Relaxed structures: RbMnO6I

One point defect at a time was put into RbMnO6I: O vacancy; Mn interstitial; H interstitial. The perfect cell has 27 atoms. Its lattice was held, and the atoms relaxed.

RbMnO6I (P312), spin-polarized, relaxed in r2SCAN (VASP):
{"group": "P312", "cell": {"a": 5.034, "c": 6.395}, "sites": [["I", "1f", "2/3", "1/3", 0.5], ["Mn", "1d", "1/3", "2/3", 0.5], ["O", "6l", 0.3819, 0.0027, 0.6658], ["Rb", "1a", 0, 0, 0]]}

RbMnO6I (P312), spin-polarized, relaxed in PBEsol (Quantum ESPRESSO):
{"group": "P312", "cell": {"a": 5.045, "c": 6.37}, "sites": [["I", "1f", "2/3", "1/3", 0.5], ["Mn", "1d", "1/3", "2/3", 0.5], ["O", "6l", 0.0022, 0.3818, 0.6679], ["Rb", "1a", 0, 0, 0]]}

A neutral O vacancy in RbMnO6I (P312), 27-atom cell, spin-polarized, relaxed in r2SCAN (VASP):
26
Lattice="-2.5171 -4.3598 6.395 5.0343 0 6.395 -2.5171 4.3598 6.395" pbc="T T T"
O -0.909 -1.586 4.232
O -0.949 1.657 4.284
Rb -0.072 -0.142 6.467
O 1.034 1.606 8.411
O -1.909 0.046 8.548
O 3.111 -0.004 8.51
O -1.593 2.678 8.464
O -1.562 -2.664 8.578
O 0.906 -1.776 8.633
Mn 0.039 2.773 9.363
Mn 2.482 -1.466 9.635
Mn -2.476 -1.421 9.619
I 2.582 1.447 9.572
I -2.546 1.475 9.597
I -0.04 -2.994 9.748
O 1.531 2.702 10.533
O 1.906 0.052 10.644
O -0.966 1.752 10.615
O -0.98 -1.543 10.689
O -3.13 0.067 10.673
O 1.623 -2.643 10.765
Rb -4.944 0.033 12.817
Rb -0.009 0.041 12.796
O 0.968 -1.66 14.921
O -1.98 -0.07 14.853
O 0.931 1.644 14.957

A neutral O vacancy in RbMnO6I (P312), 27-atom cell, spin-polarized, relaxed in PBEsol (Quantum ESPRESSO):
26
Lattice="-2.5225 -4.3692 6.3703 5.0451 0 6.3703 -2.5225 4.3692 6.3703" pbc="T T T"
O -0.924 -1.578 4.229
O -0.932 1.671 4.288
Rb -2.437 -4.325 6.4
Rb -0.097 -0.143 6.456
O 1.041 1.627 8.341
O -1.579 2.685 8.407
O -1.576 -2.656 8.54
O -1.915 0.023 8.507
O 3.122 -0.029 8.469
O 0.93 -1.77 8.587
Mn 0.035 2.755 9.303
I 2.595 1.449 9.537
Mn 2.49 -1.466 9.601
Mn -2.479 -1.425 9.59
I -2.559 1.474 9.562
I -0.033 -2.998 9.713
O 1.502 2.709 10.495
O 1.913 0.031 10.619
O -0.948 1.776 10.578
O 1.65 -2.629 10.738
O -0.998 -1.536 10.663
O -3.137 0.046 10.652
Rb -0.021 0.034 12.752
O -1.996 -0.093 14.785
O 0.996 -1.652 14.857
O 0.912 1.656 14.888

A neutral Mn interstitial in RbMnO6I (P312), 27-atom cell, spin-polarized, relaxed in r2SCAN (VASP):
28
Lattice="-2.5171 -4.3598 6.395 5.0343 0 6.395 -2.5171 4.3598 6.395" pbc="T T T"
O 1.976 0.03 4.11
O -0.965 1.523 4.343
O -1.016 -1.61 4.444
Rb 4.544 -0.19 6.416
Rb 0.021 0.169 6.471
O -1.268 -2.721 8.135
O 1.059 -1.61 8.498
O 3.197 -0.042 8.642
O 1.008 1.523 8.599
O -1.933 0.03 8.832
O -1.594 2.59 8.758
I 0.068 -2.919 9.453
Mn 0.08 2.829 9.621
Mn -2.554 -1.531 9.716
Mn 2.539 -1.481 9.668
I 2.539 1.378 9.668
I -2.542 1.441 9.884
O 1.557 -2.771 10.607
O -0.88 -1.77 10.579
O 1.88 -0.042 10.694
O 1.626 2.619 10.717
O -3.232 0.13 11.09
O -1.207 1.639 11.201
Rb 0.533 -0.19 12.92
Mn -2.496 0.996 12.866
O -1.759 0.13 14.642
O 0.934 -1.741 15.014
O 1.003 1.589 15.124

A neutral Mn interstitial in RbMnO6I (P312), 27-atom cell, spin-polarized, relaxed in PBEsol (Quantum ESPRESSO):
28
Lattice="-2.5225 -4.3692 6.3703 5.0451 0 6.3703 -2.5225 4.3692 6.3703" pbc="T T T"
O 1.986 0 4.084
O -0.953 1.557 4.361
O -1.051 -1.613 4.453
Rb 4.522 -0.144 6.363
Rb 0.021 0.121 6.446
O -1.255 -2.729 8.021
O 1.094 -1.613 8.438
O 0.996 1.557 8.531
O 3.21 -0.061 8.597
O -1.559 2.589 8.708
O -1.943 0 8.807
I 0.061 -2.913 9.401
Mn 0.103 2.864 9.536
Mn 2.544 -1.484 9.631
I 2.544 1.382 9.631
Mn -2.583 -1.505 9.726
I -2.54 1.456 9.861
O 1.563 -2.756 10.578
O -0.92 -1.78 10.554
O 1.878 -0.061 10.664
O 1.593 2.648 10.671
O -3.224 0.085 11.091
O -1.225 1.64 11.241
Mn -2.501 0.923 12.816
Rb 0.566 -0.144 12.899
O -1.778 0.085 14.541
O 0.973 -1.722 14.961
O 1.002 1.613 15.054

A neutral H interstitial in RbMnO6I (P312), 27-atom cell, spin-polarized, relaxed in r2SCAN (VASP):
28
Lattice="-2.5171 -4.3598 6.395 5.0343 0 6.395 -2.5171 4.3598 6.395" pbc="T T T"
O 1.879 -0.01 4.224
O -1.004 1.571 4.22
O -1.058 -1.701 4.264
Rb -0.046 -0.045 6.382
O -1.555 -2.812 8.534
O -2.015 -0.108 8.466
O 3.062 -0.038 8.524
O -1.515 2.685 8.494
O 0.844 -1.66 8.581
O 0.904 1.572 8.558
Mn -2.605 -1.475 9.564
Mn 2.474 -1.488 9.602
I -2.586 1.41 9.555
I 2.469 1.398 9.601
Mn -0.065 2.808 9.616
I -0.084 -2.864 9.664
O -3.193 -0.084 10.628
O 1.567 2.665 10.649
O 1.481 -2.729 10.692
O -1.05 -1.664 10.693
O 1.864 -0.021 10.66
O -0.98 1.664 10.673
Rb 0.071 -0.016 12.662
Rb 2.463 4.312 12.792
O 0.856 -1.69 14.911
O 0.817 1.614 14.908
O -1.747 -0.01 14.961
H -0.796 0.028 15.213

A neutral H interstitial in RbMnO6I (P312), 27-atom cell, spin-polarized, relaxed in PBEsol (Quantum ESPRESSO):
28
Lattice="-2.5225 -4.3692 6.3703 5.0451 0 6.3703 -2.5225 4.3692 6.3703" pbc="T T T"
O 1.884 -0.031 4.222
O -0.991 1.582 4.212
O -1.087 -1.697 4.261
Rb -0.055 -0.046 6.356
O -2.026 -0.133 8.419
O -1.578 -2.807 8.487
O 0.859 -1.652 8.535
O 3.064 -0.063 8.474
O 0.886 1.586 8.51
O -1.484 2.705 8.45
Mn -2.611 -1.477 9.524
I -2.592 1.415 9.517
I -0.087 -2.869 9.626
Mn 2.474 -1.494 9.564
I 2.474 1.399 9.559
Mn -0.061 2.819 9.58
O -3.195 -0.108 10.599
O 1.866 -0.038 10.63
O -0.959 1.691 10.645
O 1.558 2.687 10.613
O 1.502 -2.723 10.665
O -1.072 -1.662 10.668
Rb 0.065 -0.011 12.607
Rb 2.47 4.319 12.743
O 0.877 -1.684 14.836
O 0.797 1.63 14.838
O -1.742 -0.032 14.892
H -0.782 0.01 15.188
